Relaxed point defects in TlPb2Cl5 (P21/c)

Each is one defect in a periodic cell, named by the atoms that it adds and removes. Nearby atoms may have rearranged, and its site needn't be the most stable one. Unless it was free, the lattice is the bulk crystal's, which may come from another functional.

One Cl vacancy (Cl39Pb16Tl8, charge +1), relaxed in r2SCAN+rVV10:
63
Lattice="8.9158 -7.8509 0.0005 8.9158 7.8509 0.0005 -0.0427 0 12.4002" pbc="T T T"
Pb 6.644 -3.405 0.048
Cl 15.849 -0.298 0.013
Pb 6.673 4.43 0.111
Cl 13.011 -2.532 1.05
Cl 4.103 -2.519 1.063
Cl 9.318 5.308 1.136
Cl 9.274 -2.603 1.187
Pb 8.967 0.138 1.984
Tl 13.443 0.427 2.037
Pb 8.927 -7.573 2.142
Tl 4.594 0.438 2.1
Cl 6.905 -5.101 2.344
Cl 7.028 2.669 2.472
Cl 10.95 -5.356 2.774
Cl 10.875 2.453 2.797
Cl 15.764 -1.42 3.407
Cl 6.908 -1.316 3.558
Cl 1.961 -1.179 3.838
Cl 10.841 -1.197 3.858
Pb 8.936 4.35 3.892
Pb 8.88 -3.695 4.027
Tl 4.311 -3.553 4.128
Tl 13.305 -3.547 4.15
Cl 8.503 -6.508 5.024
Cl 4.838 1.369 5.226
Cl 13.724 1.372 5.192
Pb 11.257 0.451 6.146
Pb 2.202 0.609 6.113
Cl 10.699 3.46 6.118
Cl 10.877 -4.207 6.181
Cl 6.865 -3.636 6.197
Cl 6.994 4.158 6.161
Pb 15.611 -0.557 6.294
Pb 6.474 -0.723 6.413
Cl 3.954 -1.483 7.212
Cl 12.982 -1.417 7.224
Cl 9.233 -1.305 7.324
Cl 9.295 6.522 7.387
Tl 13.428 3.447 8.307
Tl 4.575 3.461 8.263
Pb 8.939 -4.077 8.384
Pb 8.921 3.783 8.378
Cl 15.812 1.201 8.542
Cl 6.956 1.259 8.499
Cl 10.975 1.426 8.965
Cl 2.032 1.473 8.96
Cl 6.796 -2.43 9.556
Cl 6.826 5.368 9.667
Cl 10.855 -2.691 10.024
Pb 8.842 -0.15 10.149
Cl 10.903 5.139 10.079
Pb 8.838 7.704 10.236
Tl 13.278 -0.446 10.348
Tl 4.273 -0.438 10.379
Cl 8.502 -5.233 11.194
Cl 8.521 2.582 11.255
Cl 4.811 2.525 11.372
Cl 13.713 2.514 11.367
Pb 11.155 -4.444 12.298
Pb 11.139 3.402 12.326
Cl 6.89 -0.311 12.388
Cl 1.944 0.344 12.393
Cl 10.881 0.276 12.351

One Cl vacancy (Cl39Pb16Tl8, charge -1), relaxed in r2SCAN+rVV10:
63
Lattice="8.9158 -7.8509 0.0005 8.9158 7.8509 0.0005 -0.0427 0 12.4002" pbc="T T T"
Cl 15.884 -0.31 0.026
Pb 11.172 3.399 0.007
Pb 6.643 -3.417 0.066
Pb 6.679 4.473 0.169
Cl 12.964 -2.514 0.992
Cl 4.095 -2.574 1.092
Cl 9.281 -2.645 1.133
Cl 9.3 5.182 1.273
Tl 4.464 0.398 2.039
Pb 8.93 0.079 2.073
Tl 13.524 0.437 2.07
Pb 0.067 -0.016 2.231
Cl 6.888 -5.159 2.339
Cl 6.847 2.508 2.263
Cl 10.994 -5.341 2.712
Cl 10.99 2.315 2.831
Cl 15.675 -1.453 3.42
Cl 6.875 -1.438 3.413
Cl 2.172 -1.13 3.836
Cl 10.773 -1.254 3.872
Pb 8.838 -3.84 4.04
Tl 13.177 -3.371 4.136
Tl 4.374 -3.439 4.228
Pb 8.668 3.205 4.397
Cl 8.576 -6.592 4.98
Cl 4.794 1.591 5.11
Cl 13.677 1.383 5.169
Pb 7.124 0.145 5.906
Pb 10.96 0.642 6.027
Cl 10.832 -4.22 6.189
Cl 6.964 -3.678 6.201
Pb 15.528 -0.527 6.223
Pb 2.346 0.454 6.151
Cl 10.868 3.65 6.247
Cl 6.856 4.244 6.365
Cl 12.958 -1.366 7.196
Cl 4.217 -1.332 7.159
Cl 9.239 -1.277 7.329
Cl 9.271 6.556 7.435
Tl 13.444 3.582 8.222
Pb 8.853 -4.089 8.327
Tl 4.456 3.592 8.284
Cl 15.817 1.234 8.531
Cl 6.982 1.367 8.513
Pb 8.919 3.817 8.504
Cl 10.921 1.452 8.934
Cl 2.031 1.498 9.008
Cl 6.819 -2.488 9.63
Cl 6.821 5.394 9.713
Cl 10.821 -2.657 10.041
Cl 10.938 5.15 10.128
Tl 4.362 -0.381 10.197
Pb 8.855 -0.167 10.176
Pb 8.847 7.73 10.223
Tl 13.229 -0.413 10.296
Cl 8.486 -5.254 11.212
Cl 8.511 2.623 11.265
Cl 4.824 2.547 11.367
Cl 13.684 2.517 11.351
Pb 11.138 -4.481 12.284
Cl 10.827 0.283 12.328
Cl 6.892 -0.344 12.354
Cl 1.941 0.276 12.374

One Cl vacancy (Cl39Pb16Tl8, charge -2, atomic moments summing to 0.5 μB), relaxed in r2SCAN+rVV10:
63
Lattice="8.9158 -7.8509 0.0005 8.9158 7.8509 0.0005 -0.0427 0 12.4002" pbc="T T T"
Cl 6.906 -0.341 0.014
Pb 6.711 -3.384 0.066
Pb 6.662 4.463 0.134
Cl 12.943 -2.464 0.894
Cl 4.115 -2.544 0.989
Cl 9.304 -2.653 1.14
Cl 9.296 5.163 1.24
Tl 4.484 0.391 2.009
Tl 13.523 0.46 2.016
Pb 0.087 -0.058 2.205
Cl 6.912 -5.151 2.333
Cl 6.62 2.711 2.353
Pb 8.929 0.406 2.457
Cl 10.979 -5.388 2.71
Cl 11.152 2.449 2.773
Cl 15.675 -1.442 3.384
Cl 6.933 -1.383 3.461
Cl 2.178 -1.169 3.81
Cl 10.778 -1.189 3.878
Pb 8.869 -3.817 4.011
Tl 13.242 -3.456 4.006
Tl 4.435 -3.476 4.127
Pb 8.713 3.086 4.615
Cl 8.576 -6.594 4.965
Cl 13.691 1.344 5.101
Cl 4.766 1.515 5.092
Pb 7.109 0.12 6.039
Pb 2.337 0.417 6.13
Pb 11.043 0.618 6.145
Cl 10.847 -4.223 6.176
Cl 6.978 -3.672 6.192
Pb 15.516 -0.542 6.186
Cl 11.167 3.648 6.214
Cl 6.532 4.299 6.291
Cl 4.259 -1.307 7.185
Cl 12.928 -1.259 7.308
Cl 9.247 6.439 7.3
Cl 9.249 -1.268 7.362
Pb 8.84 3.628 8.167
Pb 8.847 -4.116 8.323
Tl 13.452 3.64 8.292
Tl 4.366 3.656 8.365
Cl 15.87 1.205 8.498
Cl 6.848 1.338 8.62
Cl 2.004 1.435 8.961
Cl 10.893 1.497 8.959
Cl 6.866 -2.472 9.65
Cl 6.816 5.358 9.655
Cl 10.922 5.128 10.026
Cl 10.803 -2.667 10.057
Pb 8.861 7.597 10.151
Tl 4.37 -0.399 10.259
Tl 13.229 -0.431 10.397
Pb 8.839 -0.116 10.377
Cl 8.485 -5.285 11.175
Cl 8.488 2.606 11.293
Cl 4.792 2.517 11.41
Cl 13.727 2.5 11.373
Pb 11.067 -4.472 12.298
Cl 1.919 0.249 12.342
Pb 11.134 3.403 12.315
Cl 15.879 -0.32 12.38
Cl 10.854 0.326 12.351

One Tl vacancy (Cl40Pb16Tl7, charge -1), relaxed in r2SCAN+rVV10:
63
Lattice="8.9158 -7.8509 0.0005 8.9158 7.8509 0.0005 -0.0427 0 12.4002" pbc="T T T"
Cl 6.964 -0.299 0.009
Cl 15.853 -0.311 0.018
Pb 6.643 -3.357 0.095
Pb 6.657 4.438 0.066
Cl 4.072 -2.491 0.998
Cl 12.99 -2.536 1.001
Cl 9.303 -2.625 1.19
Cl 9.297 5.236 1.165
Tl 13.445 0.395 2.078
Pb 8.997 -7.717 2.201
Pb 8.869 0.155 2.189
Cl 6.895 -5.139 2.337
Cl 6.91 2.688 2.321
Cl 10.952 -5.436 2.772
Cl 10.987 2.475 2.771
Cl 6.882 -1.489 3.436
Cl 15.742 -1.476 3.417
Cl 10.915 -1.22 3.843
Cl 1.864 -1.304 3.925
Pb 8.853 -3.762 3.989
Tl 13.288 -3.629 4.035
Pb 8.854 4.079 3.985
Tl 4.33 -3.424 4.056
Cl 8.502 -6.538 5.017
Cl 8.508 1.305 5.013
Cl 13.729 1.412 5.15
Cl 4.83 1.495 5.401
Pb 2.237 0.546 6.135
Pb 11.156 0.544 6.093
Cl 10.859 -4.22 6.177
Cl 6.907 -3.632 6.215
Cl 10.874 3.612 6.184
Cl 6.947 4.258 6.203
Pb 6.626 -0.533 6.305
Pb 15.547 -0.529 6.277
Cl 12.966 -1.372 7.244
Cl 4.04 -1.384 7.257
Cl 9.273 -1.322 7.366
Cl 9.265 6.55 7.406
Tl 4.54 3.472 8.161
Tl 13.436 3.536 8.244
Pb 8.916 -4.056 8.361
Pb 8.938 3.795 8.373
Cl 6.941 1.232 8.538
Cl 15.788 1.236 8.527
Cl 2.025 1.468 8.95
Cl 10.969 1.467 8.967
Cl 6.814 -2.445 9.619
Cl 6.836 5.403 9.615
Cl 10.841 -2.7 10.075
Cl 10.876 5.154 10.063
Pb 8.848 -0.148 10.244
Pb 8.828 7.727 10.241
Tl 13.223 -0.441 10.344
Tl 4.328 -0.39 10.529
Cl 8.486 -5.228 11.199
Cl 4.788 2.595 11.242
Cl 8.509 2.615 11.202
Cl 13.727 2.524 11.359
Pb 11.146 -4.515 12.323
Pb 11.174 3.4 12.318
Cl 1.893 0.3 12.367
Cl 10.843 0.299 12.396

One Pb vacancy (Cl40Pb15Tl8, charge -2), loosely relaxed in r2SCAN+rVV10:
63
Lattice="8.9158 -7.8509 0.0005 8.9158 7.8509 0.0005 -0.0427 0 12.4002" pbc="T T T"
Cl 6.914 -0.293 0.015
Cl 10.877 0.267 0.001
Pb 6.619 -3.353 0.095
Pb 6.682 4.522 0.101
Cl 4.042 -2.528 0.997
Cl 13.003 -2.535 1.048
Cl 9.31 5.239 1.127
Cl 9.253 -2.62 1.196
Tl 4.326 0.349 2.138
Tl 13.654 0.413 2.085
Pb 8.925 0.162 2.226
Cl 6.717 -5.003 2.391
Cl 6.939 2.725 2.352
Cl 11.068 -5.316 2.798
Cl 10.964 2.464 2.78
Cl 6.819 -1.424 3.44
Cl 15.723 -1.479 3.457
Cl 10.885 -1.211 3.848
Pb 8.898 4.307 3.844
Cl 2.092 -1.299 3.889
Pb 8.856 -3.93 3.995
Tl 4.371 -3.51 4.136
Tl 13.283 -3.468 4.151
Cl 8.515 -6.549 5.022
Cl 8.526 1.306 5.016
Cl 4.831 1.409 5.213
Cl 13.745 1.382 5.224
Pb 2.206 0.47 6.039
Pb 11.132 0.549 6.099
Cl 10.838 -4.212 6.189
Cl 6.932 -3.614 6.216
Cl 10.883 3.587 6.199
Cl 6.976 4.21 6.209
Pb 15.587 -0.563 6.257
Pb 6.661 -0.527 6.265
Cl 4.068 -1.399 7.243
Cl 12.98 -1.425 7.195
Cl 9.277 -1.313 7.4
Cl 9.299 6.524 7.395
Tl 4.52 3.506 8.22
Tl 13.458 3.505 8.257
Pb 8.927 3.785 8.335
Pb 8.943 -4.106 8.37
Cl 6.93 1.234 8.526
Cl 15.811 1.197 8.563
Cl 1.994 1.47 8.929
Cl 10.941 1.445 8.975
Cl 6.828 -2.457 9.616
Cl 6.823 5.353 9.604
Cl 10.86 -2.73 10.05
Cl 10.89 5.134 10.069
Pb 8.853 -0.162 10.25
Tl 13.294 -0.405 10.341
Tl 4.297 -0.359 10.354
Pb 8.854 7.746 10.395
Cl 8.48 -5.238 11.23
Cl 8.481 2.582 11.209
Cl 13.702 2.548 11.342
Cl 4.794 2.588 11.314
Cl 2.012 0.355 12.332
Pb 11.067 3.367 12.329
Pb 11.127 -4.53 12.367
Cl 15.717 -0.341 12.353

One Pb vacancy (Cl40Pb15Tl8, charge -1, atomic moments summing to 0.8 μB), relaxed in r2SCAN+rVV10:
63
Lattice="8.9158 -7.8509 0.0005 8.9158 7.8509 0.0005 -0.0427 0 12.4002" pbc="T T T"
Cl 6.9 -0.304 0.024
Cl 10.882 0.278 0.006
Pb 6.622 -3.366 0.094
Pb 6.681 4.518 0.091
Cl 4.053 -2.535 1.009
Cl 13.001 -2.517 1.042
Cl 9.309 5.258 1.123
Cl 9.24 -2.621 1.171
Tl 13.673 0.404 2.082
Pb 8.921 0.169 2.217
Tl 4.303 0.346 2.151
Cl 6.728 -5.019 2.395
Cl 6.915 2.737 2.37
Cl 11.065 -5.292 2.779
Cl 10.958 2.471 2.76
Cl 6.828 -1.433 3.458
Cl 15.739 -1.448 3.478
Cl 10.87 -1.219 3.842
Pb 8.883 4.299 3.845
Cl 2.135 -1.28 3.916
Pb 8.865 -3.908 3.994
Tl 4.38 -3.525 4.139
Tl 13.277 -3.455 4.147
Cl 8.526 1.316 5.023
Cl 8.556 -6.545 5.075
Cl 13.745 1.382 5.197
Cl 4.801 1.409 5.253
Pb 2.208 0.465 6.069
Pb 11.13 0.547 6.09
Cl 10.85 -4.222 6.179
Cl 6.919 -3.619 6.216
Cl 10.894 3.587 6.188
Cl 6.965 4.216 6.203
Pb 15.581 -0.559 6.263
Pb 6.678 -0.532 6.267
Cl 4.072 -1.388 7.227
Cl 12.992 -1.425 7.185
Cl 9.269 -1.325 7.382
Cl 9.285 6.523 7.366
Tl 4.537 3.497 8.213
Tl 13.437 3.513 8.266
Pb 8.934 3.77 8.329
Pb 8.934 -4.11 8.368
Cl 6.924 1.225 8.524
Cl 15.797 1.188 8.583
Cl 1.984 1.433 8.892
Cl 10.925 1.437 8.959
Cl 6.835 -2.473 9.632
Cl 6.842 5.348 9.611
Cl 10.862 -2.741 10.048
Cl 10.892 5.132 10.055
Tl 13.28 -0.402 10.329
Pb 8.85 -0.167 10.263
Tl 4.319 -0.364 10.355
Pb 8.842 7.73 10.399
Cl 8.504 -5.238 11.234
Cl 8.486 2.577 11.224
Cl 4.783 2.597 11.306
Cl 13.694 2.551 11.356
Cl 15.697 -0.338 12.346
Cl 2.03 0.38 12.316
Pb 11.061 3.379 12.326
Pb 11.13 -4.514 12.367

One interstitial Cl atom (Cl41Pb16Tl8, charge +1), loosely relaxed in r2SCAN+rVV10:
65
Lattice="8.9158 -7.8509 0.0005 8.9158 7.8509 0.0005 -0.0427 0 12.4002" pbc="T T T"
Cl 6.954 -0.36 0.042
Cl 15.771 -0.262 0.008
Cl 10.89 0.288 0.008
Pb 6.636 -3.426 0.091
Cl 4.053 -2.622 1.082
Cl 12.987 -2.588 1.143
Cl 9.228 5.258 1.146
Cl 9.291 -2.667 1.234
Tl 4.355 0.269 1.718
Cl 7.29 2.632 1.946
Tl 13.425 0.413 2.106
Pb 8.871 -7.736 2.194
Pb 9.002 0.027 2.201
Cl 6.874 -5.176 2.364
Cl 10.958 -5.477 2.849
Cl 10.986 2.474 2.802
Cl 6.851 -1.476 3.484
Cl 15.736 -1.521 3.456
Cl 5.947 2.135 3.693
Cl 1.895 -1.297 3.881
Cl 10.867 -1.228 3.936
Pb 8.838 -3.839 4.025
Pb 9.033 4.135 4.13
Tl 4.421 -3.543 4.163
Tl 13.084 -3.204 4.36
Cl 8.438 -6.574 5.037
Cl 8.619 1.28 5.085
Cl 13.742 1.367 5.192
Cl 4.742 1.5 5.492
Cl 10.786 -4.285 6.243
Pb 2.032 0.483 6.162
Pb 11.18 0.576 6.171
Cl 10.888 3.658 6.234
Cl 6.924 -3.635 6.263
Pb 15.513 -0.599 6.326
Cl 6.958 4.213 6.266
Pb 6.771 -0.672 6.354
Cl 12.926 -1.466 7.237
Cl 4.076 -1.345 7.213
Cl 9.248 6.523 7.409
Cl 9.317 -1.338 7.453
Tl 4.48 3.486 8.327
Tl 13.409 3.56 8.317
Pb 8.899 3.708 8.426
Pb 8.915 -4.091 8.456
Cl 6.919 1.203 8.56
Cl 15.762 1.219 8.554
Cl 1.985 1.426 8.973
Cl 10.925 1.486 9.005
Cl 6.804 -2.435 9.641
Cl 6.771 5.417 9.581
Cl 10.896 -2.748 10.112
Cl 10.868 5.143 10.064
Tl 4.289 -0.446 10.232
Pb 8.774 7.716 10.218
Tl 13.192 -0.356 10.311
Pb 8.808 -0.144 10.271
Cl 8.475 -5.259 11.244
Cl 8.441 2.631 11.211
Cl 4.787 2.502 11.412
Cl 13.675 2.536 11.366
Pb 11.085 3.375 12.319
Pb 6.534 4.643 12.327
Pb 11.132 -4.487 12.373
Cl 1.841 0.267 12.356

One interstitial Cl atom (Cl41Pb16Tl8, charge -1), relaxed in r2SCAN+rVV10:
65
Lattice="8.9158 -7.8509 0.0005 8.9158 7.8509 0.0005 -0.0427 0 12.4002" pbc="T T T"
Pb 11.413 -4.411 0.017
Cl 15.961 -0.276 0.012
Pb 6.717 -3.434 0.114
Cl 7 -0.329 0.092
Cl 2.101 0.359 0.066
Pb 6.595 4.39 0.111
Cl 13.011 -2.046 0.297
Cl 4.137 -2.62 1.033
Cl 9.4 5.307 1.161
Cl 9.36 -2.721 1.275
Cl 4.696 3.127 1.839
Tl 13.566 0.421 2.044
Cl 7.735 2.527 2.123
Pb 8.978 -7.732 2.196
Pb 9.04 0.034 2.23
Tl 4.459 0.192 2.303
Cl 6.912 -5.173 2.412
Cl 10.753 -5.52 2.939
Cl 11.199 2.424 2.851
Cl 15.783 -1.576 3.424
Cl 6.898 -1.524 3.493
Cl 2.009 -1.276 3.938
Cl 11.034 -1.326 3.922
Pb 9.102 4.05 3.994
Pb 8.865 -3.805 4.112
Tl 4.497 -3.609 4.178
Tl 13.303 -3.394 4.443
Cl 8.478 -6.594 5.122
Cl 8.62 1.277 5.086
Cl 13.817 1.3 5.212
Cl 4.877 1.434 5.243
Pb 2.244 0.55 6.15
Pb 11.212 0.487 6.135
Cl 11.021 3.583 6.233
Cl 7.101 4.184 6.199
Cl 10.817 -4.254 6.254
Cl 6.886 -3.652 6.314
Pb 6.691 -0.566 6.311
Pb 15.635 -0.618 6.335
Cl 13 -1.487 7.231
Cl 4.096 -1.343 7.319
Cl 9.279 -1.347 7.383
Cl 9.379 6.521 7.415
Tl 4.638 3.379 8.025
Tl 13.415 3.558 8.361
Pb 9.008 3.767 8.415
Pb 8.943 -4.101 8.495
Cl 6.934 1.195 8.518
Cl 15.901 1.186 8.578
Cl 10.954 1.432 8.967
Cl 2.077 1.477 8.969
Cl 6.931 5.43 9.616
Cl 6.815 -2.469 9.693
Cl 10.748 -2.645 10.094
Cl 10.997 5.117 10.083
Tl 13.362 -0.375 10.205
Pb 8.889 -0.176 10.256
Pb 8.907 7.701 10.277
Tl 4.413 -0.344 10.406
Cl 4.836 2.724 10.945
Cl 8.509 2.663 11.103
Cl 8.596 -5.264 11.268
Cl 13.735 2.473 11.476
Cl 10.765 0.387 12.394
Pb 11.114 3.373 12.37

One interstitial Tl atom (Cl40Pb16Tl9, charge +3), loosely relaxed in r2SCAN+rVV10:
65
Lattice="8.9158 -7.8509 0.0005 8.9158 7.8509 0.0005 -0.0427 0 12.4002" pbc="T T T"
Pb 6.615 -3.281 0.033
Cl 15.692 -0.332 0.088
Cl 4.097 -2.464 1.025
Cl 9.532 -2.425 1.115
Cl 9.266 5.213 1.195
Cl 13.07 -3.022 1.27
Tl 11.73 -0.95 1.722
Tl 4.401 0.471 2.072
Pb 0.152 0.097 2.178
Pb 8.418 0.419 2.176
Cl 6.77 -5.23 2.286
Tl 14.069 0.575 2.333
Cl 6.837 2.701 2.353
Cl 10.837 -5.416 2.707
Cl 10.994 2.328 2.731
Cl 6.781 -1.446 3.352
Cl 15.658 -1.439 3.429
Cl 1.976 -1.251 3.865
Cl 10.791 -1.375 4.048
Pb 8.991 4.026 4.064
Pb 8.837 -3.905 4.178
Tl 4.327 -3.468 4.151
Tl 13.355 -3.598 4.477
Cl 8.477 -6.579 4.975
Cl 8.518 1.307 4.993
Cl 13.745 1.344 5.031
Cl 4.791 1.356 5.151
Pb 2.224 0.509 6.135
Cl 10.771 -4.252 6.192
Cl 6.877 -3.631 6.216
Pb 11.14 0.626 6.218
Cl 10.879 3.64 6.178
Cl 6.999 4.229 6.207
Pb 6.594 -0.557 6.273
Pb 15.577 -0.593 6.323
Cl 4.029 -1.406 7.219
Cl 12.95 -1.4 7.179
Cl 9.267 -1.304 7.36
Cl 9.274 6.547 7.428
Tl 4.479 3.52 8.33
Tl 13.413 3.559 8.283
Pb 8.913 -4.098 8.439
Pb 8.939 3.76 8.406
Cl 6.893 1.238 8.509
Cl 15.787 1.242 8.524
Cl 1.96 1.489 9.021
Cl 10.921 1.486 8.954
Cl 6.783 -2.437 9.638
Cl 6.809 5.385 9.604
Cl 10.894 -2.73 10.03
Tl 13.415 -0.27 10.127
Pb 8.742 -0.203 10.052
Cl 10.839 5.196 10.065
Pb 8.819 7.672 10.171
Tl 4.297 -0.405 10.277
Cl 8.545 2.572 11.233
Cl 8.401 -5.263 11.26
Cl 4.787 2.529 11.287
Cl 13.77 2.658 11.362
Pb 11.043 -4.683 12.128
Cl 10.948 0.392 12.159
Cl 6.813 -0.242 12.349
Pb 11.185 3.518 12.332
Pb 6.736 4.391 12.341
Cl 1.913 0.218 12.356

One interstitial Tl atom (Cl40Pb16Tl9, charge +1), loosely relaxed in r2SCAN+rVV10:
65
Lattice="8.9158 -7.8509 0.0005 8.9158 7.8509 0.0005 -0.0427 0 12.4002" pbc="T T T"
Cl 6.926 -0.34 0.026
Pb 6.647 -3.411 0.065
Cl 12.961 -2.339 0.682
Cl 4.049 -2.659 1.015
Cl 9.376 5.287 1.102
Cl 9.283 -2.683 1.168
Tl 4.307 -0.032 2.026
Tl 13.472 0.414 2.041
Cl 7.516 2.593 2.048
Pb 8.867 -7.73 2.162
Pb 8.955 0.073 2.16
Cl 6.868 -5.184 2.332
Tl 4.719 3.163 2.518
Cl 10.735 -5.455 2.728
Cl 11.033 2.416 2.762
Cl 15.744 -1.599 3.359
Cl 6.791 -1.487 3.398
Cl 2.019 -1.221 3.84
Cl 10.85 -1.288 3.911
Pb 8.785 -3.759 4.002
Pb 9.003 4.082 4
Tl 4.422 -3.653 4.139
Cl 8.476 -6.579 5
Tl 13.103 -2.951 4.981
Cl 8.53 1.34 5.004
Cl 13.724 1.263 5.136
Cl 4.808 1.505 5.167
Pb 2.246 0.557 6.098
Pb 11.093 0.579 6.125
Cl 10.763 -4.25 6.196
Cl 6.853 -3.621 6.214
Pb 6.609 -0.515 6.229
Cl 10.951 3.61 6.177
Cl 7.004 4.216 6.217
Pb 15.653 -0.525 6.299
Cl 4.052 -1.357 7.207
Cl 9.205 -1.299 7.366
Cl 12.945 -1.349 7.397
Cl 9.336 6.539 7.364
Pb 8.821 -4.076 8.347
Tl 13.391 3.536 8.329
Pb 9.001 3.771 8.343
Tl 4.616 3.426 8.445
Cl 6.813 1.197 8.517
Cl 15.853 1.231 8.503
Cl 10.917 1.448 8.958
Cl 2.063 1.518 8.973
Cl 6.769 -2.459 9.629
Cl 6.852 5.426 9.589
Cl 10.775 -2.665 10.022
Cl 10.933 5.127 10.026
Pb 8.779 -0.176 10.192
Pb 8.918 7.727 10.168
Tl 4.358 -0.378 10.296
Tl 13.186 -0.433 10.438
Cl 8.455 2.653 11.083
Cl 8.474 -5.258 11.184
Cl 13.695 2.481 11.382
Cl 4.84 2.536 11.478
Pb 11.049 -4.439 12.178
Cl 15.85 -0.27 12.341
Cl 10.76 0.304 12.345
Pb 11.081 3.291 12.259
Pb 6.754 4.626 12.33
Cl 1.936 0.315 12.365

One interstitial Tl atom (Cl40Pb16Tl9, charge +2, atomic moments summing to 0.8 μB), relaxed in r2SCAN+rVV10:
65
Lattice="8.9158 -7.8509 0.0005 8.9158 7.8509 0.0005 -0.0427 0 12.4002" pbc="T T T"
Pb 6.679 -3.423 0.041
Cl 4.078 -2.628 1.011
Cl 12.99 -2.553 0.98
Cl 9.285 5.215 1.136
Cl 9.328 -2.671 1.17
Tl 4.481 0.138 1.854
Pb 8.901 -7.779 2.122
Pb 8.93 0.089 2.078
Tl 13.461 0.437 2.055
Cl 7.106 2.566 2.099
Cl 6.924 -5.192 2.31
Cl 10.979 -5.471 2.713
Cl 10.937 2.449 2.751
Tl 4.725 3.445 3.138
Cl 6.868 -1.532 3.378
Cl 15.715 -1.519 3.382
Cl 1.951 -1.308 3.829
Pb 8.79 -3.79 3.933
Cl 10.878 -1.204 3.88
Pb 8.939 4.125 4.001
Tl 4.385 -3.576 4.105
Cl 8.555 -6.558 4.984
Cl 4.852 1.301 5.033
Cl 8.462 1.342 4.974
Cl 13.685 1.315 5.119
Tl 12.901 -2.572 5.271
Pb 2.278 0.446 6.074
Pb 11.011 0.772 6.104
Cl 10.92 -4.269 6.16
Cl 6.944 -3.664 6.164
Pb 6.689 -0.624 6.245
Cl 10.854 3.674 6.156
Cl 6.827 4.25 6.164
Pb 15.68 -0.43 6.275
Cl 4.081 -1.427 7.188
Cl 9.307 -1.321 7.328
Cl 9.281 6.522 7.325
Cl 12.929 -1.192 7.525
Tl 13.462 3.479 8.248
Pb 8.902 -4.095 8.375
Pb 8.881 3.751 8.372
Cl 6.878 1.182 8.483
Cl 15.86 1.262 8.496
Tl 4.584 3.37 8.451
Cl 2.054 1.436 8.93
Cl 10.91 1.513 8.943
Cl 6.841 -2.491 9.572
Cl 6.802 5.416 9.565
Cl 10.851 -2.714 10.045
Cl 10.817 5.14 10.017
Pb 8.846 -0.198 10.134
Pb 8.898 7.68 10.172
Tl 4.327 -0.482 10.251
Tl 13.235 -0.376 10.5
Cl 8.467 2.605 11.135
Cl 8.493 -5.268 11.162
Cl 13.708 2.53 11.314
Cl 4.814 2.472 11.393
Pb 11.091 -4.526 12.206
Cl 1.914 0.25 12.335
Cl 10.815 0.29 12.346
Pb 11.105 3.342 12.256
Pb 6.683 4.53 12.299
Cl 6.927 -0.367 12.359
Cl 15.829 -0.305 12.366

One interstitial Pb atom (Cl40Pb17Tl8, charge +4), loosely relaxed in r2SCAN+rVV10:
65
Lattice="8.9158 -7.8509 0.0005 8.9158 7.8509 0.0005 -0.0427 0 12.4002" pbc="T T T"
Pb 6.653 -3.634 0.015
Cl 6.152 -0.055 0.628
Cl 2.738 0.277 0.604
Cl 9.489 5.419 1.026
Cl 9.048 -2.417 1.08
Cl 13.177 -2.538 1.239
Cl 4.068 -3.121 1.371
Pb 4.693 2.405 1.496
Tl 13.444 0.529 1.876
Pb 8.858 -7.542 2.172
Cl 7.305 2.94 2.17
Cl 6.987 -5.267 2.332
Pb 8.938 0.312 2.264
Tl 4.298 -0.857 2.427
Cl 10.859 -5.112 2.746
Cl 10.881 2.37 2.773
Cl 15.921 -1.418 3.387
Cl 6.622 -1.707 3.491
Cl 2.156 -1.31 3.914
Cl 10.695 -1.258 3.87
Pb 8.836 -3.764 4.11
Pb 8.981 4.168 4.127
Cl 4.744 1.026 4.19
Tl 13.111 -3.092 4.444
Tl 4.434 -3.914 4.51
Cl 8.586 -6.552 5.011
Cl 13.704 1.08 4.952
Cl 8.438 1.352 4.986
Pb 11.109 0.549 6.091
Cl 10.801 -4.175 6.222
Pb 2.245 0.635 6.166
Cl 6.932 4.237 6.154
Pb 6.677 -0.589 6.295
Pb 15.606 -0.57 6.273
Cl 10.874 3.57 6.278
Cl 6.908 -3.65 6.365
Cl 12.953 -1.368 7.223
Cl 4.094 -1.277 7.21
Cl 9.39 6.575 7.279
Cl 9.207 -1.272 7.405
Tl 4.53 3.596 8.214
Pb 8.849 -4.105 8.409
Pb 8.889 3.68 8.382
Tl 13.33 3.677 8.44
Cl 6.861 1.256 8.458
Cl 15.931 1.255 8.553
Cl 2.045 1.528 8.941
Cl 10.895 1.435 9.012
Cl 6.906 5.531 9.491
Cl 6.824 -2.408 9.767
Cl 10.83 -2.493 9.98
Cl 10.876 5.116 10.028
Pb 8.908 7.636 9.984
Pb 8.888 -0.18 10.123
Tl 13.285 -0.384 10.247
Tl 4.422 -0.211 10.207
Cl 8.337 2.591 11.183
Cl 4.764 2.9 11.179
Cl 8.648 -5.301 11.328
Cl 13.63 2.452 11.358
Pb 10.904 3.218 12.188
Pb 10.919 -3.951 12.268
Cl 15.903 -0.148 12.334
Pb 6.92 4.879 12.334
Cl 10.759 0.259 12.397
